Relaxed crystal structures

CaGa2O4 (Pnma), relaxed in r2SCAN:
{"group": "Pnma", "cell": {"a": 9.12, "b": 2.988, "c": 10.575}, "sites": [["Ca", "4c", 0.7573, 0.25, 0.6546], ["Ga", "4c", 0.418, 0.25, 0.1042], ["Ga", "4c", 0.4353, 0.25, 0.6115], ["O", "4c", 0.2043, 0.25, 0.161], ["O", "4c", 0.1178, 0.25, 0.4777], ["O", "4c", 0.5266, 0.25, 0.7836], ["O", "4c", 0.418, 0.25, 0.4278]]}

SrGa2O4 (Pnma), relaxed in r2SCAN:
{"group": "Pnma", "cell": {"a": 9.398, "b": 3.031, "c": 10.835}, "sites": [["Sr", "4c", 0.7569, 0.25, 0.6559], ["Ga", "4c", 0.4205, 0.25, 0.1032], ["Ga", "4c", 0.4344, 0.25, 0.6082], ["O", "4c", 0.203, 0.25, 0.1501], ["O", "4c", 0.1133, 0.25, 0.4834], ["O", "4c", 0.5251, 0.25, 0.7845], ["O", "4c", 0.4263, 0.25, 0.4271]]}

CdAl2O4 (Pnma), relaxed in r2SCAN:
{"group": "Pnma", "cell": {"a": 8.905, "b": 2.85, "c": 10.35}, "sites": [["Cd", "4c", 0.7582, 0.25, 0.656], ["Al", "4c", 0.4167, 0.25, 0.1029], ["Al", "4c", 0.4392, 0.25, 0.6126], ["O", "4c", 0.2028, 0.25, 0.1511], ["O", "4c", 0.1128, 0.25, 0.4804], ["O", "4c", 0.5276, 0.25, 0.7848], ["O", "4c", 0.423, 0.25, 0.4295]]}

CaGa2O4 (Cmcm), relaxed in r2SCAN:
{"group": "Cmcm", "cell": {"a": 3.021, "b": 9.838, "c": 9.783}, "sites": [["Ca", "4c", 0, 0.3922, 0.25], ["Ga", "8f", 0, 0.1381, 0.0712], ["O", "4b", 0, 0.5, 0], ["O", "4c", 0, 0.0634, 0.25], ["O", "8f", 0, 0.2297, 0.6064]]}

MgGa2O4 (Pnma), relaxed in r2SCAN:
{"group": "Pnma", "cell": {"a": 9.041, "b": 2.889, "c": 10.154}, "sites": [["Mg", "4c", 0.7452, 0.25, 0.6506], ["Ga", "4c", 0.4109, 0.25, 0.1029], ["Ga", "4c", 0.4375, 0.25, 0.6181], ["O", "4c", 0.1986, 0.25, 0.1775], ["O", "4c", 0.1217, 0.25, 0.4645], ["O", "4c", 0.5504, 0.25, 0.7795], ["O", "4c", 0.4062, 0.25, 0.4312]]}

Mg2SnO4 (Pbam), relaxed in r2SCAN:
{"group": "Pbam", "cell": {"a": 5.141, "b": 9.828, "c": 3.067}, "sites": [["Sn", "2a", 0, 0, 0], ["Mg", "4h", 0.0188, 0.2875, 0.5], ["O", "4h", 0.2097, 0.0891, 0.5], ["O", "4g", 0.2798, 0.3242, 0]]}

Li2TeO4 (P4122), relaxed in r2SCAN:
{"group": "P4_122", "cell": {"a": 6.035, "c": 8.283}, "sites": [["Li", "4a", 0, 0.2076, 0], ["Li", "4c", 0.2455, 0.2455, 0.375], ["Te", "4b", 0.5, 0.2303, 0], ["O", "8d", 0.9688, 0.7312, 0.2445], ["O", "8d", 0.5192, 0.2755, 0.2341]]}

CaGa2O4 (Pna21), relaxed in r2SCAN:
{"group": "Pna2_1", "cell": {"a": 10.34, "b": 7.728, "c": 9.141}, "sites": [["Ca", "4a", 0.1145, 0.0025, 0], ["Ca", "4a", 0.1792, 0.4928, 0.0483], ["Ga", "4a", 0.0939, 0.6856, 0.6719], ["Ga", "4a", 0.117, 0.2835, 0.6731], ["Ga", "4a", 0.1287, 0.6918, 0.3449], ["Ga", "4a", 0.152, 0.2395, 0.346], ["O", "4a", 0.0313, 0.4762, 0.6081], ["O", "4a", 0.043, 0.2409, 0.8537], ["O", "4a", 0.0474, 0.1725, 0.1941], ["O", "4a", 0.0923, 0.1329, 0.516], ["O", "4a", 0.1792, 0.658, 0.8451], ["O", "4a", 0.1977, 0.4706, 0.319], ["O", "4a", 0.2031, 0.7949, 0.1787], ["O", "4a", 0.2061, 0.7455, 0.5225]]}

CaGa2O4 (P21/c), relaxed in r2SCAN:
{"group": "P2_1/c", "cell": {"a": 7.784, "b": 10.529, "c": 11.628, "beta": 130}, "sites": [["Ca", "4e", 0.2039, 0.153, 0.2026], ["Ca", "4e", 0.2423, 0.6167, 0.2306], ["Ga", "4e", 0.1491, 0.1132, 0.9032], ["Ga", "4e", 0.2642, 0.6203, 0.9302], ["Ga", "4e", 0.3299, 0.1364, 0.5645], ["Ga", "4e", 0.4074, 0.6294, 0.5931], ["O", "4e", 0.1156, 0.5376, 0.7508], ["O", "4e", 0.0763, 0.2392, 0.452], ["O", "4e", 0.1832, 0.7056, 0.407], ["O", "4e", 0.2456, 0.5278, 0.0565], ["O", "4e", 0.2985, 0.0996, 0.8288], ["O", "4e", 0.3145, 0.033, 0.0876], ["O", "4e", 0.4351, 0.1468, 0.4623], ["O", "4e", 0.478, 0.723, 0.7535]]}
